Relaxed crystal structures

Rb3PbSb3 (Cm), relaxed in r2SCAN+rVV10:
{"group": "Cm", "cell": {"a": 18.39, "b": 4.39, "c": 7.159, "beta": 95.85}, "sites": [["Rb", "2a", 0, 0, 0], ["Rb", "2a", 0.289, 0, 0.7513], ["Rb", "2a", 0.5821, 0, 0.4993], ["Pb", "2a", 0.2058, 0, 0.2602], ["Sb", "2a", 0.3696, 0, 0.2469], ["Sb", "2a", 0.6646, 0, 0.9947], ["Sb", "2a", 0.9168, 0, 0.492]]}

Rb5Sb4 (C2/m), relaxed in r2SCAN+rVV10:
{"group": "C2/m", "cell": {"a": 12.762, "b": 5.698, "c": 11.621, "beta": 113.33}, "sites": [["Sb", "4i", 0.103, 0, 0.1098], ["Sb", "4i", 0.0446, 0, 0.3177], ["Rb", "4i", 0.3952, 0, 0.1023], ["Rb", "4i", 0.7481, 0, 0.3339], ["Rb", "2d", 0, 0.5, 0.5]]}

RbSb2 (C2/m), relaxed in r2SCAN+rVV10:
{"group": "C2/m", "cell": {"a": 13.911, "b": 4.166, "c": 8.593, "beta": 105.25}, "sites": [["Sb", "4i", 0.0968, 0, 0.1093], ["Sb", "4i", 0.5669, 0, 0.3154], ["Rb", "4i", 0.8363, 0, 0.3007]]}

Rb2Sb3 (Fmmm), relaxed in r2SCAN+rVV10:
{"group": "Fmmm", "cell": {"a": 9.247, "b": 16.238, "c": 11.065}, "sites": [["Rb", "8f", 0.25, 0.25, 0.25], ["Rb", "8i", 0, 0, 0.2403], ["Sb", "8h", 0, 0.1706, 0], ["Sb", "16o", 0.2627, 0.0858, 0]]}

Rb2PdSb2 (Cmcm), relaxed in r2SCAN+rVV10:
{"group": "Cmcm", "cell": {"a": 7.161, "b": 14.881, "c": 6.51}, "sites": [["Pd", "4a", 0, 0, 0], ["Sb", "8g", 0.1959, 0.1061, 0.25], ["Rb", "4c", 0, 0.8028, 0.25], ["Rb", "4c", 0, 0.401, 0.25]]}

RbSb (Cmmm), relaxed in r2SCAN+rVV10:
{"group": "Cmmm", "cell": {"a": 7.578, "b": 9.526, "c": 4.457}, "sites": [["Rb", "4i", 0, 0.209, 0], ["Sb", "4h", 0.3242, 0, 0.5]]}

RbSb (Cmmm), no spin, relaxed in r2SCAN+rVV10:
{"group": "Cmmm", "cell": {"a": 7.585, "b": 9.452, "c": 4.43}, "sites": [["Rb", "4i", 0, 0.2077, 0], ["Sb", "4h", 0.3242, 0, 0.5]]}

Rb3Sb2 (P4/mbm), relaxed in r2SCAN+rVV10:
{"group": "P4/mbm", "cell": {"a": 9.128, "c": 5.489}, "sites": [["Rb", "2a", 0, 0, 0], ["Rb", "4h", 0.1688, 0.6688, 0.5], ["Sb", "4g", 0.3915, 0.8915, 0]]}

Rb4PdSb4 (C2/m), relaxed in r2SCAN+rVV10:
{"group": "C2/m", "cell": {"a": 13.861, "b": 7.422, "c": 6.448, "beta": 87.83}, "sites": [["Pd", "2a", 0, 0, 0], ["Sb", "8j", 0.0941, 0.1839, 0.2826], ["Rb", "4i", 0.8009, 0, 0.2496], ["Rb", "4i", 0.3872, 0, 0.2316]]}

RbSb (C2/m), relaxed in r2SCAN+rVV10:
{"group": "C2/m", "cell": {"a": 12.943, "b": 5.469, "c": 11.813, "beta": 113.4}, "sites": [["Sb", "4i", 0.1022, 0, 0.1075], ["Sb", "4i", 0.0505, 0, 0.3107], ["Rb", "4i", 0.3923, 0, 0.1106], ["Rb", "4i", 0.7717, 0, 0.3545]]}

Rb2NiSb2 (Cmcm), relaxed in r2SCAN+rVV10:
{"group": "Cmcm", "cell": {"a": 7.365, "b": 14.241, "c": 6.336}, "sites": [["Ni", "4a", 0, 0, 0], ["Sb", "8g", 0.1898, 0.0965, 0.25], ["Rb", "4c", 0, 0.8004, 0.25], ["Rb", "4c", 0, 0.3909, 0.25]]}

Rb8Pd3Sb8 (C2/m), relaxed in r2SCAN+rVV10:
{"group": "I2/m", "cell": {"a": 14.347, "b": 7.324, "c": 13.019, "beta": 90.8}, "sites": [["Pd", "2a", 0, 0, 0], ["Pd", "4i", 0.0044, 0, 0.2471], ["Sb", "8j", 0.1132, 0.1911, 0.122], ["Sb", "8j", 0.9091, 0.1868, 0.3853], ["Rb", "4i", 0.797, 0, 0.1319], ["Rb", "4i", 0.1893, 0, 0.3827], ["Rb", "4i", 0.3862, 0, 0.1286], ["Rb", "4i", 0.596, 0, 0.3706]]}

Rb8Pd3Sb8 (C2/m), relaxed in PBEsol:
{"group": "I2/m", "cell": {"a": 14.462, "b": 7.283, "c": 12.851, "beta": 91.05}, "sites": [["Pd", "2a", 0, 0, 0], ["Pd", "4i", 0.0059, 0, 0.2481], ["Sb", "8j", 0.1126, 0.1925, 0.1221], ["Sb", "8j", 0.9138, 0.1884, 0.3884], ["Rb", "4i", 0.7965, 0, 0.1341], ["Rb", "4i", 0.1921, 0, 0.3837], ["Rb", "4i", 0.3855, 0, 0.1279], ["Rb", "4i", 0.5907, 0, 0.3686]]}

Rb8Pd3Sb8 (C2/m), no spin, relaxed in r2SCAN+rVV10:
{"group": "C2/m", "cell": {"a": 14.027, "b": 7.378, "c": 14.867, "beta": 116.28}, "sites": [["Pd", "2a", 0, 0, 0], ["Pd", "4i", 0.1161, 0, 0.249], ["Sb", "8j", 0.1678, 0.1893, 0.1249], ["Sb", "8j", 0.0721, 0.1863, 0.3785], ["Rb", "4i", 0.8624, 0, 0.1251], ["Rb", "4i", 0.3613, 0, 0.4012], ["Rb", "4i", 0.4528, 0, 0.13], ["Rb", "4i", 0.7802, 0, 0.3579]]}

Rb8Pd3Sb8 (C2/m), relaxed in r2SCAN+rVV10:
{"group": "C2/m", "cell": {"a": 14.027, "b": 7.378, "c": 14.866, "beta": 116.28}, "sites": [["Pd", "2a", 0, 0, 0], ["Pd", "4i", 0.116, 0, 0.2489], ["Sb", "8j", 0.1678, 0.1893, 0.1249], ["Sb", "8j", 0.072, 0.1863, 0.3785], ["Rb", "4i", 0.8624, 0, 0.1252], ["Rb", "4i", 0.3612, 0, 0.4012], ["Rb", "4i", 0.4528, 0, 0.13], ["Rb", "4i", 0.7801, 0, 0.3579]]}

Rb6K2Pd3Sb8 (C2/m), relaxed in r2SCAN+rVV10:
{"group": "C2/m", "cell": {"a": 13.823, "b": 7.339, "c": 14.705, "beta": 116.16}, "sites": [["Pd", "2a", 0, 0, 0], ["Pd", "4i", 0.1141, 0, 0.2437], ["Sb", "8j", 0.1721, 0.1904, 0.122], ["Sb", "8j", 0.0686, 0.1872, 0.374], ["K", "4i", 0.8632, 0, 0.1242], ["Rb", "4i", 0.3602, 0, 0.4022], ["Rb", "4i", 0.453, 0, 0.1286], ["Rb", "4i", 0.7825, 0, 0.3583]]}

RbKPdSb2 (Cmcm), relaxed in r2SCAN+rVV10:
{"group": "Cmcm", "cell": {"a": 7.171, "b": 14.267, "c": 6.431}, "sites": [["Pd", "4a", 0, 0, 0], ["Sb", "8g", 0.1956, 0.1118, 0.25], ["K", "4c", 0, 0.8048, 0.25], ["Rb", "4c", 0, 0.3949, 0.25]]}
